Relaxed structures: Fm-3m Cu(100) on I41/a CaZnF4(001)

4 cells of Cu(100) on 1 of CaZnF4(001), with [01-1] along [100]; the film is strained by +3.8% and +3.8% in the plane and −5.7% along its normal. The learned potential PET-MAD placed the film on the substrate, for up to three pairs of terminations. DFT then relaxed up to 6 Å on each side of the interface, with the rest of the substrate held and the rest of the film rigid, and the same atoms of each slab alone.

The strained slab of Fm-3m Cu(100) alone (Cu28), relaxed in r2SCAN+rVV10:
28
Lattice="5.2394 0 0 0 5.2394 0 0 0 23.04" pbc="T T F"
Cu 1.309 1.316 6.486
Cu 3.929 1.315 6.486
Cu 1.309 3.936 6.486
Cu 3.929 3.936 6.486
Cu 2.619 0.006 8.118
Cu 5.239 0.006 8.118
Cu 2.619 2.626 8.117
Cu 5.238 2.626 8.117
Cu 1.309 1.316 9.828
Cu 3.929 1.316 9.828
Cu 1.309 3.935 9.828
Cu 3.929 3.936 9.828
Cu 2.619 0.006 11.521
Cu 5.239 0.006 11.521
Cu 2.619 2.626 11.521
Cu 5.239 2.626 11.521
Cu 1.309 1.317 13.171
Cu 3.929 1.317 13.171
Cu 1.309 3.936 13.171
Cu 3.929 3.936 13.171
Cu 2.618 0.005 14.858
Cu 5.238 0.005 14.858
Cu 2.618 2.625 14.858
Cu 5.238 2.625 14.858
Cu 1.309 1.316 16.477
Cu 3.929 1.316 16.477
Cu 1.309 3.935 16.477
Cu 3.929 3.935 16.477
